Relaxed structures: BaBi2O6

Films of BaBi2O6 with (11-20) faces were cut to different thicknesses. Each has the bulk's composition, and bare surfaces. Indices refer to the conventional cell of the ordered crystal (P-31m). The in-plane lattice was held at the bulk's, and all atoms relaxed.

BaBi2O6 (P-31m), relaxed in r2SCAN+D4 (our DFT code):
{"group": "P-31m", "cell": {"a": 5.597, "c": 5.736}, "sites": [["Ba", "1a", 0, 0, 0], ["Bi", "2d", "1/3", "2/3", 0.5], ["O", "6k", 0, 0.3806, 0.2936]]}

BaBi2O6 (P-31m), relaxed in LDA (SIESTA):
{"group": "P-31m", "cell": {"a": 5.645, "c": 5.619}, "sites": [["Ba", "1a", 0, 0, 0], ["Bi", "2d", "1/3", "2/3", 0.5], ["O", "6k", 0, 0.3806, 0.2838]]}

The (11-20) surface of BaBi2O6 (P-31m), 5.6 Å film, relaxed in HSE06 (our DFT code):
18
Lattice="5.7865 0 0 0 9.6587 0 0 0 17.9282" pbc="T T F"
O 1.559 2.978 6.551
O 1.559 6.68 6.551
O 1.056 0 7.641
O 3.699 0 7.666
Bi 2.385 1.625 7.657
Bi 2.385 8.033 7.657
Ba 0.209 4.829 7.839
O 4.045 2.788 8.349
O 4.045 6.871 8.349
O 1.741 2.042 9.579
O 1.741 7.617 9.579
Ba 5.577 0 10.089
Bi 3.402 3.204 10.271
O 2.088 4.829 10.262
O 4.73 4.829 10.287
Bi 3.402 6.455 10.271
O 4.227 1.851 11.377
O 4.227 7.808 11.377

The (11-20) surface of BaBi2O6 (P-31m), 5.6 Å film, relaxed in PBEsol (our DFT code):
18
Lattice="5.7253 0 0 0 9.7093 0 0 0 17.9282" pbc="T T F"
O 1.525 3.029 6.557
O 1.525 6.68 6.557
O 1.019 0 7.575
Bi 2.366 1.644 7.643
Bi 2.366 8.066 7.643
O 3.713 0 7.694
Ba 0.25 4.855 7.908
O 4.05 2.807 8.349
O 4.05 6.902 8.349
O 1.675 2.048 9.579
O 1.675 7.661 9.579
Ba 5.475 0 10.02
O 2.012 4.855 10.234
Bi 3.359 3.211 10.285
Bi 3.359 6.498 10.285
O 4.706 4.855 10.353
O 4.2 1.826 11.371
O 4.2 7.884 11.371

The (11-20) surface of BaBi2O6 (P-31m), 5.6 Å film, relaxed in r2SCAN (our DFT code):
18
Lattice="5.7792 0 0 0 9.7102 0 0 0 17.9282" pbc="T T F"
O 1.578 3.023 6.543
O 1.578 6.687 6.543
O 1.069 0 7.565
Bi 2.406 1.642 7.635
Bi 2.406 8.068 7.635
O 3.742 0 7.708
Ba 0.245 4.855 7.91
O 4.078 2.796 8.371
O 4.078 6.914 8.371
O 1.701 2.059 9.557
O 1.701 7.651 9.557
Ba 5.534 0 10.018
O 2.038 4.855 10.22
Bi 3.373 3.213 10.293
Bi 3.373 6.497 10.293
O 4.71 4.855 10.364
O 4.201 1.832 11.385
O 4.201 7.878 11.385

The (11-20) surface of BaBi2O6 (P-31m), 5.6 Å film, relaxed in r2SCAN+D4 (our DFT code):
18
Lattice="5.7362 0 0 0 9.6936 0 0 0 17.9282" pbc="T T F"
O 1.577 3.024 6.535
O 1.577 6.67 6.535
O 1.055 0 7.555
Bi 2.391 1.64 7.632
Bi 2.391 8.053 7.632
O 3.725 0 7.714
Ba 0.239 4.847 7.904
O 4.059 2.79 8.378
O 4.059 6.904 8.378
O 1.678 2.057 9.55
O 1.678 7.636 9.55
Ba 5.497 0 10.024
O 2.011 4.847 10.214
Bi 3.345 3.206 10.296
Bi 3.345 6.487 10.296
O 4.682 4.847 10.373
O 4.159 1.823 11.393
O 4.159 7.87 11.393

The (11-20) surface of BaBi2O6 (P-31m), 5.6 Å film, relaxed in LDA (SIESTA):
18
Lattice="5.619 0 0 0 9.7763 0 0 0 17.9282" pbc="T T F"
O 1.526 3.109 6.521
O 1.526 6.668 6.521
O 0.958 0 7.526
Bi 2.316 1.671 7.614
Bi 2.316 8.106 7.614
O 3.676 0 7.694
Ba 0.273 4.888 7.975
O 4.053 2.777 8.378
O 4.053 6.999 8.378
O 1.566 2.111 9.55
O 1.566 7.665 9.55
Ba 5.346 0 9.954
O 1.943 4.888 10.234
Bi 3.303 3.218 10.314
Bi 3.303 6.559 10.314
O 4.661 4.888 10.402
O 4.093 1.78 11.408
O 4.093 7.997 11.408

The (11-20) surface of BaBi2O6 (P-31m), 8.4 Å film, relaxed in HSE06 (our DFT code):
27
Lattice="5.7865 0 0 0 9.6587 0 0 0 20.7311" pbc="T T F"
O 1.393 2.989 6.554
O 1.393 6.67 6.554
O 0.955 0 7.538
O 3.603 0 7.579
Bi 2.271 1.622 7.608
Bi 2.271 8.037 7.608
Ba 5.713 4.829 7.767
O 3.759 2.915 8.472
O 3.759 6.744 8.472
O 1.542 1.893 9.533
O 1.542 7.766 9.533
O 1.607 4.829 9.947
Ba 0 0 10.366
Bi 2.893 3.215 10.366
Bi 2.893 6.444 10.366
O 4.179 4.829 10.784
O 4.245 1.893 11.198
O 4.245 7.766 11.198
O 2.027 2.915 12.26
O 2.027 6.744 12.26
Ba 0.074 4.829 12.964
Bi 3.516 1.622 13.123
Bi 3.516 8.037 13.123
O 2.184 0 13.152
O 4.832 0 13.193
O 4.393 2.989 14.177
O 4.393 6.67 14.177

The (11-20) surface of BaBi2O6 (P-31m), 8.4 Å film, relaxed in PBEsol (our DFT code):
27
Lattice="5.7253 0 0 0 9.7093 0 0 0 20.7311" pbc="T T F"
O 1.309 3.032 6.564
O 1.309 6.677 6.564
O 0.876 0 7.53
O 3.584 0 7.57
Bi 2.219 1.638 7.589
Bi 2.219 8.072 7.589
Ba 5.638 4.855 7.825
O 3.737 2.936 8.446
O 3.737 6.774 8.446
O 1.478 1.908 9.536
O 1.478 7.801 9.536
O 1.533 4.855 10.009
Ba 0 0 10.366
Bi 2.863 3.228 10.366
Bi 2.863 6.481 10.366
O 4.193 4.855 10.722
O 4.247 1.908 11.195
O 4.247 7.801 11.195
O 1.989 2.936 12.286
O 1.989 6.774 12.286
Ba 0.087 4.855 12.906
Bi 3.506 1.638 13.142
Bi 3.506 8.072 13.142
O 2.141 0 13.161
O 4.849 0 13.201
O 4.416 3.032 14.167
O 4.416 6.677 14.167

The (11-20) surface of BaBi2O6 (P-31m), 8.4 Å film, relaxed in r2SCAN (our DFT code):
27
Lattice="5.7792 0 0 0 9.7102 0 0 0 20.7311" pbc="T T F"
O 1.408 3.027 6.547
O 1.408 6.684 6.547
O 0.969 0 7.47
Bi 2.295 1.635 7.588
Bi 2.295 8.075 7.588
O 3.651 0 7.666
Ba 5.711 4.855 7.795
O 3.793 2.932 8.469
O 3.793 6.778 8.469
O 1.522 1.912 9.512
O 1.522 7.798 9.512
O 1.582 4.855 9.972
Ba 0 0 10.366
Bi 2.89 3.229 10.366
Bi 2.89 6.481 10.366
O 4.197 4.855 10.759
O 4.257 1.912 11.219
O 4.257 7.798 11.219
O 1.987 2.932 12.262
O 1.987 6.778 12.262
Ba 0.068 4.855 12.936
O 2.128 0 13.065
Bi 3.484 1.635 13.143
Bi 3.484 8.075 13.143
O 4.811 0 13.261
O 4.371 3.027 14.184
O 4.371 6.684 14.184

The (11-20) surface of BaBi2O6 (P-31m), 8.4 Å film, relaxed in r2SCAN+D4 (our DFT code):
27
Lattice="5.7362 0 0 0 9.6936 0 0 0 20.7311" pbc="T T F"
O 1.441 3.028 6.536
O 1.441 6.666 6.536
O 0.988 0 7.432
Bi 2.309 1.632 7.587
Bi 2.309 8.061 7.587
O 3.664 0 7.712
Ba 5.683 4.847 7.771
O 3.796 2.926 8.484
O 3.796 6.768 8.484
O 1.512 1.907 9.497
O 1.512 7.786 9.497
O 1.571 4.847 9.946
Ba 0 0 10.366
Bi 2.868 3.224 10.366
Bi 2.868 6.469 10.366
O 4.165 4.847 10.785
O 4.224 1.907 11.234
O 4.224 7.786 11.234
O 1.94 2.926 12.247
O 1.94 6.768 12.247
O 2.073 0 13.019
Ba 0.053 4.847 12.96
Bi 3.427 1.632 13.144
Bi 3.427 8.061 13.144
O 4.748 0 13.299
O 4.295 3.028 14.195
O 4.295 6.666 14.195

The (11-20) surface of BaBi2O6 (P-31m), 8.4 Å film, relaxed in LDA (SIESTA):
27
Lattice="5.619 0 0 0 9.7763 0 0 0 20.7311" pbc="T T F"
O 1.238 3.092 6.525
O 1.238 6.685 6.525
O 0.763 0 7.56
O 3.508 0 7.56
Bi 2.126 1.66 7.557
Bi 2.126 8.116 7.557
Ba 5.514 4.888 7.91
O 3.69 2.931 8.431
O 3.69 6.845 8.431
O 1.361 1.977 9.517
O 1.361 7.8 9.517
O 1.448 4.888 10.096
Ba 0 0 10.366
Bi 2.81 3.243 10.366
Bi 2.81 6.534 10.366
O 4.171 4.888 10.635
O 4.258 1.977 11.214
O 4.258 7.8 11.214
O 1.929 2.931 12.3
O 1.929 6.845 12.3
Ba 0.105 4.888 12.821
O 2.111 0 13.171
O 4.856 0 13.171
Bi 3.493 1.66 13.174
Bi 3.493 8.116 13.174
O 4.381 3.092 14.206
O 4.381 6.685 14.206

The (11-20) surface of BaBi2O6 (P-31m), 11.2 Å film, relaxed in HSE06 (our DFT code):
36
Lattice="5.7865 0 0 0 9.6587 0 0 0 23.5339" pbc="T T F"
O 1.533 3.023 6.543
O 1.533 6.636 6.543
O 1.02 0 7.43
Bi 2.32 1.628 7.633
Bi 2.32 8.031 7.633
O 3.646 0 7.69
Ba 5.765 4.829 7.753
O 3.881 2.777 8.565
O 3.881 6.882 8.565
O 1.499 1.917 9.503
O 1.499 7.742 9.503
O 1.737 4.829 9.686
Ba 5.473 0 9.974
Bi 2.895 3.221 10.374
Bi 2.895 6.438 10.374
O 4.167 4.829 10.833
O 3.947 1.707 11.348
O 3.947 7.951 11.348
O 1.84 3.122 12.186
O 1.84 6.537 12.186
O 1.62 0 12.701
Bi 2.891 1.609 13.16
Bi 2.891 8.05 13.16
Ba 0.313 4.829 13.56
O 4.049 0 13.848
O 4.287 2.912 14.031
O 4.287 6.746 14.031
O 1.905 2.053 14.969
O 1.905 7.606 14.969
Ba 0.022 0 15.781
O 2.141 4.829 15.844
Bi 3.467 3.201 15.901
Bi 3.467 6.457 15.901
O 4.767 4.829 16.104
O 4.253 1.806 16.991
O 4.253 7.852 16.991

The (11-20) surface of BaBi2O6 (P-31m), 11.2 Å film, relaxed in PBEsol (our DFT code):
36
Lattice="5.7253 0 0 0 9.7093 0 0 0 23.5339" pbc="T T F"
O 1.348 3.085 6.56
O 1.348 6.624 6.56
O 0.848 0 7.363
O 3.525 0 7.608
Bi 2.171 1.646 7.594
Bi 2.171 8.063 7.594
Ba 5.567 4.855 7.814
O 3.794 2.748 8.517
O 3.794 6.961 8.517
O 1.373 1.9 9.51
O 1.373 7.809 9.51
O 1.599 4.855 9.7
Ba 5.255 0 9.822
Bi 2.803 3.229 10.354
Bi 2.803 6.48 10.354
O 4.14 4.855 10.676
O 3.911 1.701 11.309
O 3.911 8.009 11.309
O 1.815 3.154 12.225
O 1.815 6.555 12.225
O 1.585 0 12.858
Bi 2.922 1.625 13.18
Bi 2.922 8.084 13.18
Ba 0.471 4.855 13.712
O 4.126 0 13.834
O 4.352 2.955 14.024
O 4.352 6.754 14.024
O 1.931 2.107 15.017
O 1.931 7.603 15.017
Ba 0.159 0 15.72
Bi 3.555 3.209 15.94
O 2.2 4.855 15.926
Bi 3.555 6.501 15.94
O 4.877 4.855 16.171
O 4.377 1.769 16.974
O 4.377 7.94 16.974

The (11-20) surface of BaBi2O6 (P-31m), 11.2 Å film, relaxed in r2SCAN (our DFT code):
36
Lattice="5.7792 0 0 0 9.7102 0 0 0 23.5339" pbc="T T F"
O 1.545 3.066 6.54
O 1.545 6.644 6.54
O 1.024 0 7.385
Bi 2.338 1.641 7.609
Bi 2.338 8.069 7.609
O 3.685 0 7.69
Ba 5.749 4.855 7.762
O 3.929 2.777 8.555
O 3.929 6.933 8.555
O 1.502 1.926 9.491
O 1.502 7.784 9.491
O 1.753 4.855 9.666
Ba 5.473 0 9.96
Bi 2.914 3.236 10.368
Bi 2.914 6.474 10.368
O 4.213 4.855 10.827
O 3.959 1.705 11.355
O 3.959 8.006 11.355
O 1.82 3.15 12.178
O 1.82 6.56 12.178
O 1.567 0 12.707
Bi 2.865 1.619 13.166
Bi 2.865 8.091 13.166
Ba 0.306 4.855 13.574
O 4.026 0 13.868
O 4.277 2.929 14.043
O 4.277 6.782 14.043
O 1.85 2.078 14.979
O 1.85 7.632 14.979
Ba 0.03 0 15.772
O 2.094 4.855 15.844
Bi 3.441 3.214 15.925
Bi 3.441 6.496 15.925
O 4.755 4.855 16.149
O 4.235 1.789 16.994
O 4.235 7.921 16.994

The (11-20) surface of BaBi2O6 (P-31m), 11.2 Å film, relaxed in r2SCAN+D4 (our DFT code):
36
Lattice="5.7362 0 0 0 9.6936 0 0 0 23.5339" pbc="T T F"
O 1.606 3.065 6.536
O 1.606 6.628 6.536
O 1.067 0 7.379
Bi 2.379 1.637 7.616
Bi 2.379 8.056 7.616
O 3.725 0 7.72
Ba 0.017 4.847 7.736
O 3.961 2.778 8.576
O 3.961 6.915 8.576
O 1.527 1.924 9.487
O 1.527 7.769 9.487
O 1.785 4.847 9.648
Ba 5.488 0 10.011
Bi 2.928 3.231 10.376
Bi 2.928 6.462 10.376
O 4.211 4.847 10.888
O 3.95 1.701 11.379
O 3.95 7.992 11.379
O 1.787 3.146 12.155
O 1.787 6.548 12.155
O 1.525 0 12.646
Bi 2.808 1.615 13.158
Bi 2.808 8.078 13.158
Ba 0.248 4.847 13.523
O 3.951 0 13.886
O 4.209 2.923 14.047
O 4.209 6.771 14.047
O 1.775 2.069 14.958
O 1.775 7.625 14.958
Ba 5.72 0 15.797
O 2.011 4.847 15.814
Bi 3.357 3.21 15.917
Bi 3.357 6.484 15.917
O 4.669 4.847 16.155
O 4.13 1.782 16.998
O 4.13 7.912 16.998

The (11-20) surface of BaBi2O6 (P-31m), 11.2 Å film, relaxed in LDA (SIESTA):
36
Lattice="5.619 0 0 0 9.7763 0 0 0 23.5339" pbc="T T F"
O 1.364 3.17 6.541
O 1.364 6.606 6.541
O 0.792 0 7.336
O 3.508 0 7.553
Bi 2.137 1.665 7.561
Bi 2.137 8.111 7.561
Ba 5.446 4.888 7.839
O 3.83 2.696 8.521
O 3.83 7.081 8.521
O 1.336 1.922 9.501
O 1.336 7.854 9.501
O 1.622 4.888 9.646
Ba 5.157 0 9.801
Bi 2.809 3.246 10.343
Bi 2.809 6.531 10.343
O 4.179 4.888 10.644
O 3.874 1.687 11.337
O 3.874 8.089 11.337
O 1.745 3.201 12.197
O 1.745 6.575 12.197
O 1.44 0 12.89
Bi 2.81 1.642 13.191
Bi 2.81 8.134 13.191
Ba 0.462 4.888 13.733
O 3.997 0 13.888
O 4.283 2.966 14.033
O 4.283 6.811 14.033
O 1.789 2.193 15.013
O 1.789 7.584 15.013
Ba 0.173 0 15.695
Bi 3.482 3.223 15.973
O 2.111 4.888 15.981
Bi 3.482 6.553 15.973
O 4.827 4.888 16.198
O 4.255 1.718 16.993
O 4.255 8.058 16.993
